Relaxed structures: Fm-3m CdF2(111) on P63/mmc BN(0001)

3 cells of CdF2(111) on 7 of BN(0001), with [11-2] along [5-4-10]; the film is strained by +0.5% and +0.5% in the plane and −0.5% along its normal. The learned potential PET-MAD placed the film on the substrate, for up to three pairs of terminations. DFT then relaxed up to 6 Å on each side of the interface, with the rest of the substrate held and the rest of the film rigid, and the same atoms of each slab alone.

The interface (42 B, 18 Cd, 36 F and 42 N atoms), relaxed in r2SCAN+rVV10:
138
Lattice="-1.2511 6.5011 0 -5.0046 -4.3341 0 0 0 50.4" pbc="T T F"
B -4.988 -2.889 7.038
N -4.988 -1.444 7.038
N -2.486 -1.444 7.038
B -3.737 -0.722 7.038
B -1.234 -0.722 7.038
N -3.737 0.723 7.038
N -1.235 0.723 7.038
B -4.988 1.445 7.038
B -2.486 1.445 7.038
N -4.988 2.89 7.038
N -2.486 2.89 7.038
B -3.737 3.612 7.038
B -1.234 3.612 7.038
N -1.235 5.057 7.038
N -5.014 -2.898 10.361
B -5.014 -1.454 10.361
B -2.512 -1.454 10.361
N -3.763 -0.732 10.361
N -1.261 -0.731 10.361
B -3.763 0.713 10.361
B -1.261 0.713 10.361
N -5.014 1.436 10.361
N -2.512 1.436 10.361
B -5.014 2.88 10.361
B -2.512 2.88 10.361
N -3.763 3.603 10.361
N -1.261 3.603 10.361
B -1.261 5.047 10.361
B -5.005 -2.889 13.73
N -5.005 -1.445 13.73
N -2.502 -1.445 13.73
B -3.753 -0.722 13.73
B -1.251 -0.722 13.73
N -3.753 0.722 13.73
N -1.251 0.722 13.73
B -5.005 1.445 13.73
B -2.502 1.445 13.73
N -5.005 2.889 13.73
N -2.502 2.889 13.73
B -3.753 3.612 13.73
B -1.251 3.612 13.73
N -1.251 5.056 13.73
N -5.005 -2.889 16.965
B -5.005 -1.445 16.965
B -2.502 -1.445 16.965
N -3.753 -0.722 16.965
N -1.251 -0.722 16.965
B -3.753 0.722 16.965
B -1.251 0.722 16.965
N -5.005 1.445 16.965
N -2.502 1.445 16.965
B -5.005 2.889 16.965
B -2.502 2.889 16.965
N -3.753 3.612 16.965
N -1.251 3.612 16.965
B -1.251 5.056 16.965
B -5.005 -2.885 20.29
N -5.005 -1.44 20.292
N -2.503 -1.44 20.29
B -3.754 -0.717 20.29
B -1.252 -0.718 20.29
N -3.754 0.727 20.29
N -1.252 0.727 20.29
B -5.005 1.449 20.29
B -2.503 1.449 20.29
N -5.005 2.894 20.289
N -2.503 2.894 20.292
B -3.754 3.616 20.29
B -1.252 3.616 20.289
N -1.252 5.061 20.291
B -5.016 2.903 23.545
N -5.014 -2.875 23.565
B -5.013 -1.434 23.627
B -2.512 -1.434 23.621
N -3.763 -0.71 23.638
N -1.261 -0.707 23.633
B -3.768 0.736 23.617
B -1.26 0.738 23.617
N -5.017 1.459 23.558
N -2.515 1.458 23.635
B -2.517 2.902 23.626
N -3.765 3.623 23.568
B -1.261 5.074 23.621
N -1.262 3.625 23.678
F -4.6 0.788 26.4
F -0.86 1.502 26.402
F -3.363 4.408 26.4
Cd -2.524 0.066 27.134
Cd -5.026 2.955 27.14
Cd -1.273 3.677 27.118
F -4.197 -1.382 27.898
F -2.94 2.24 27.897
F -1.685 5.84 27.897
F -2.523 0.067 29.443
F -5.026 2.956 29.449
F -1.273 3.678 29.442
Cd -4.194 -1.377 30.205
Cd -2.939 2.234 30.204
Cd -1.69 5.843 30.204
F -4.608 0.788 30.971
F -0.856 1.511 30.971
F -3.358 4.401 30.971
F -4.192 -1.378 32.511
F -2.941 2.234 32.511
F -1.69 5.846 32.511
Cd -4.61 0.79 33.281
Cd -0.856 1.512 33.281
Cd -3.359 4.401 33.281
F -2.524 0.067 34.05
F -5.026 2.956 34.05
F -1.273 3.679 34.05
F -4.609 0.79 35.602
F -0.856 1.512 35.602
F -3.358 4.401 35.602
Cd -2.525 0.067 36.371
Cd -5.027 2.957 36.371
Cd -1.273 3.679 36.371
F -4.192 -1.378 37.141
F -2.941 2.234 37.141
F -1.69 5.846 37.141
F -2.524 0.067 38.677
F -5.026 2.956 38.677
F -1.273 3.678 38.677
Cd -4.192 -1.378 39.451
Cd -2.941 2.234 39.451
Cd -1.69 5.846 39.451
F -4.608 0.79 40.205
F -0.855 1.512 40.205
F -3.357 4.402 40.205
F -4.19 -1.376 41.748
F -2.939 2.235 41.748
F -1.688 5.847 41.748
Cd -4.607 0.791 42.534
Cd -0.853 1.514 42.534
Cd -3.356 4.403 42.534
F -2.523 0.069 43.303
F -5.025 2.959 43.303
F -1.272 3.681 43.303

The strained slab of Fm-3m CdF2(111) alone (18 Cd and 36 F atoms), relaxed in r2SCAN+rVV10:
54
Lattice="-1.2511 6.5011 0 -5.0046 -4.3341 0 0 0 30.24" pbc="T T F"
F -4.606 0.791 6.656
F -0.853 1.514 6.656
F -3.356 4.403 6.656
Cd -2.521 0.069 7.425
Cd -5.023 2.958 7.424
Cd -1.27 3.681 7.424
F -4.189 -1.376 8.187
F -2.938 2.236 8.186
F -1.687 5.848 8.186
F -2.522 0.069 9.736
F -5.024 2.958 9.735
F -1.27 3.681 9.736
Cd -4.19 -1.376 10.499
Cd -2.938 2.236 10.499
Cd -1.688 5.847 10.499
F -4.607 0.791 11.261
F -0.853 1.513 11.262
F -3.356 4.402 11.262
F -4.19 -1.377 12.804
F -2.939 2.235 12.804
F -1.688 5.847 12.804
Cd -4.608 0.79 13.573
Cd -0.855 1.513 13.573
Cd -3.357 4.402 13.573
F -2.522 0.068 14.343
F -5.024 2.957 14.343
F -1.271 3.68 14.343
F -4.607 0.79 15.894
F -0.854 1.513 15.894
F -3.356 4.402 15.894
Cd -2.523 0.068 16.664
Cd -5.025 2.957 16.664
Cd -1.272 3.68 16.664
F -4.19 -1.377 17.433
F -2.939 2.235 17.433
F -1.688 5.847 17.433
F -2.522 0.067 18.969
F -5.024 2.957 18.969
F -1.271 3.679 18.969
Cd -4.19 -1.377 19.744
Cd -2.939 2.235 19.744
Cd -1.688 5.847 19.744
F -4.606 0.791 20.497
F -0.853 1.513 20.497
F -3.355 4.402 20.497
F -4.189 -1.376 22.041
F -2.937 2.236 22.041
F -1.686 5.848 22.041
Cd -4.605 0.792 22.827
Cd -0.852 1.514 22.827
Cd -3.354 4.404 22.827
F -2.521 0.07 23.596
F -5.023 2.96 23.596
F -1.27 3.682 23.596
